Relaxed crystal structures

Ta2Nb10RhAu3 (Pmmm), relaxed in r2SCAN:
{"group": "Pmmm", "cell": {"a": 5.187, "b": 5.215, "c": 10.391}, "sites": [["Ta", "2m", 0, 0.2534, 0], ["Nb", "2n", 0, 0.2489, 0.5], ["Nb", "2s", 0.5, 0, 0.1197], ["Nb", "2s", 0.5, 0, 0.3732], ["Nb", "4x", 0.2521, 0.5, 0.2459], ["Rh", "1f", 0.5, 0.5, 0], ["Au", "1h", 0.5, 0.5, 0.5], ["Au", "2q", 0, 0, 0.248]]}

TaNb2Au (P42/mmc), relaxed in r2SCAN:
{"group": "P4_2/mmc", "cell": {"a": 5.191, "c": 5.266}, "sites": [["Ta", "2e", 0, 0, 0.25], ["Nb", "4k", 0.2467, 0.5, 0.5], ["Au", "2c", 0, 0.5, 0]]}

TaAu3 (P4/nmm), relaxed in r2SCAN:
{"group": "P4/nmm", "origin": 2, "cell": {"a": 2.868, "c": 17.093}, "sites": [["Ta", "2c", 0.25, 0.25, 0.065], ["Au", "2c", 0.25, 0.25, 0.8142], ["Au", "2c", 0.25, 0.25, 0.3132], ["Au", "2c", 0.25, 0.25, 0.5617]]}
